Relaxed crystal structures

BeB2 (P6/mmm), relaxed in r2SCAN:
{"group": "P6/mmm", "cell": {"a": 2.922, "c": 2.894}, "sites": [["Be", "1a", 0, 0, 0], ["B", "2d", "1/3", "2/3", 0.5]]}

AlB2 (I41/amd), relaxed in r2SCAN:
{"group": "I4_1/amd", "origin": 1, "cell": {"a": 3.055, "c": 10.675}, "sites": [["Al", "4a", 0, 0, 0], ["B", "8e", 0, 0, 0.4182]]}

AlB2 (Cmcm), relaxed in r2SCAN:
{"group": "Cmcm", "cell": {"a": 3.078, "b": 6.953, "c": 5.34}, "sites": [["Al", "4c", 0, 0.0592, 0.25], ["B", "8f", 0, 0.2377, 0.5827]]}
